Relaxed crystal structures

Th3AlN (Cmcm), relaxed in r2SCAN:
{"group": "Cmcm", "cell": {"a": 3.788, "b": 12.828, "c": 9.988}, "sites": [["Th", "4c", 0, 0.0466, 0.25], ["Th", "8f", 0, 0.3689, 0.047], ["Al", "4c", 0, 0.7436, 0.25], ["N", "4a", 0, 0, 0]]}

ThO(CN2) (Cmcm), relaxed in r2SCAN:
{"group": "Cmcm", "cell": {"a": 3.628, "b": 8.734, "c": 8.247}, "sites": [["Th", "4c", 0, 0.7424, 0.25], ["O", "4c", 0, 0.3921, 0.25], ["C", "4a", 0, 0, 0], ["N", "8f", 0, 0.1289, 0.057]]}

Th3IrC (Cmcm), relaxed in r2SCAN:
{"group": "Cmcm", "cell": {"a": 3.792, "b": 12.384, "c": 9.987}, "sites": [["Th", "4c", 0, 0.0708, 0.25], ["Th", "8f", 0, 0.3646, 0.0633], ["Ir", "4c", 0, 0.7536, 0.25], ["C", "4a", 0, 0, 0]]}

Th3GeC (Cmcm), relaxed in r2SCAN:
{"group": "Cmcm", "cell": {"a": 3.984, "b": 12.208, "c": 10.058}, "sites": [["Th", "4c", 0, 0.0579, 0.25], ["Th", "8f", 0, 0.3662, 0.0519], ["Ge", "4c", 0, 0.7535, 0.25], ["C", "4a", 0, 0, 0]]}

Th3GeC (Pm-3m), relaxed in r2SCAN:
{"group": "Pm-3m", "cell": {"a": 5}, "sites": [["Ge", "1a", 0, 0, 0], ["C", "1b", 0.5, 0.5, 0.5], ["Th", "3c", 0, 0.5, 0.5]]}
